Relaxed crystal structures

ZnNiF4 (Cmmm), relaxed in r2SCAN:
{"group": "Cmmm", "cell": {"a": 6.61, "b": 6.621, "c": 3.096}, "sites": [["Ni", "2a", 0, 0, 0], ["Zn", "2c", 0.5, 0, 0.5], ["F", "4g", 0.3015, 0, 0], ["F", "4j", 0, 0.1946, 0.5]]}

NiPdF4 (P21/c), relaxed in r2SCAN:
{"group": "P2_1/c", "cell": {"a": 5.142, "b": 5.17, "c": 5.096, "beta": 88.58}, "sites": [["Ni", "2a", 0, 0, 0], ["Pd", "2d", 0.5, 0, 0.5], ["F", "4e", 0.3317, 0.3549, 0.3682], ["F", "4e", 0.8586, 0.1672, 0.673]]}

ZnNiF4 (P21/c), relaxed in r2SCAN:
{"group": "P2_1/c", "cell": {"a": 4.987, "b": 4.973, "c": 4.979, "beta": 89.18}, "sites": [["Ni", "2a", 0, 0, 0], ["Zn", "2d", 0.5, 0, 0.5], ["F", "4e", 0.342, 0.3446, 0.3479], ["F", "4e", 0.8449, 0.159, 0.6622]]}

CuNiF4 (P21/c), relaxed in r2SCAN:
{"group": "P2_1/c", "cell": {"a": 5.015, "b": 5.064, "c": 4.846, "beta": 88.4}, "sites": [["Ni", "2a", 0, 0, 0], ["Cu", "2d", 0.5, 0, 0.5], ["F", "4e", 0.3342, 0.3636, 0.3246], ["F", "4e", 0.8402, 0.1494, 0.657]]}

NiCoF4 (P21/c), relaxed in r2SCAN:
{"group": "P2_1/c", "cell": {"a": 4.981, "b": 4.988, "c": 4.99, "beta": 88.12}, "sites": [["Ni", "2a", 0, 0, 0], ["Co", "2d", 0.5, 0, 0.5], ["F", "4e", 0.3398, 0.3393, 0.3498], ["F", "4e", 0.8418, 0.1631, 0.67]]}
